Crystal record: Zr5MoSi4 (P4/m)

Zr5MoSi4 was derived from Zr5TaSi4 (P4/m; itself a constructed crystal) by replacing Ta by Mo.

Method
The DFT code relaxed the cell in r2SCAN, with the DFT code's soft PAW datasets, plane waves to 500 eV, Gaussian smearing of 0.1 eV. A copy was also relaxed with the hybrid HSE06 and PBEsol.

Computing times, on virtual CPUs of a shared AMD EPYC server
Method | k-points | One run
r2SCAN | 5×5×9 | 48 s on 1 CPU
PBEsol | 5×5×9 | 23 s on 1 CPU
r2SCAN+SOC | 5×5×9 | 92 s on 1 CPU
HSE06 | 5×5×9 | 40 s on 6 CPUs
HISS | 5×5×9 | 64 s on 6 CPUs
PBEsol+DMFT (w2dynamics) | 10×6×6 | not given
One run is the wall time to compute the 10-atom cell from scratch, at fixed geometry with those k-points, plus any analysis of its bands, orbitals and charges, which differs between methods. DMFT's k-points and times are for primitive cells, which can have fewer atoms, and one run covers its bands and all the iterations of its loop.

The resistivity is only the part that phonons cause in a perfect, ordered crystal, by the Boltzmann equation with harmonic phonons and no thermal expansion. In tests, half of 74 compounds measured 1.1 to 2 times r2SCAN's value, or 1.2 to 2.1 times PBEsol's, in part from their defects. A quarter measured more, carbides often several times as much, and a few about a third less than was computed. The mean over directions is the inverse of the mean conductivity, and is near a polycrystal's value. HSE06 tends to make a metal's bands too wide and its moments too large, so a GGA is often nearer to measurement. The density of states is a broadened average over interpolated bands, and can be 20% or more from the value at the Fermi level itself.

Properties
Property | r2SCAN | HSE06 | PBEsol
Formation energy (eV/atom) | −0.882 | −0.926 | −0.905
Volume per atom (Å³) | 17.91 | 17.73 | 17.46
Resistivity from phonons at 300 K (mean over directions), in μΩ cm | 20.7 | n/a | 18.5
Bulk modulus (GPa) | n/a | n/a | 157
Density of states at E_F (states/eV per atom) | 0.45 | 0.36 | 0.47

It has no band gap in r2SCAN, and the states at the Fermi level are mainly Zr d. It has none in HSE06 or HISS either. Dynamical mean-field theory (PBEsol+DMFT in w2dynamics; U = 3.2 eV and J = 0.53 eV on Mo d) describes the paramagnet at 600 K. Such results depend on U and J. The paramagnet is a Fermi liquid. It has a mass enhancement of 1.0 and no large unscreened d moment.

Stability
At 0 K, r2SCAN finds no imaginary vibration in a supercell of 160 atoms.

Structure
Tetragonal, P4/m (No. 83), with a = 6.915 Å, c = 3.745 Å
Si 4j (0.378, 0.126, 0)
Zr 1a (0, 0, 0), 4k (0.182, 0.332, 1/2)
Mo 1c (1/2, 1/2, 0)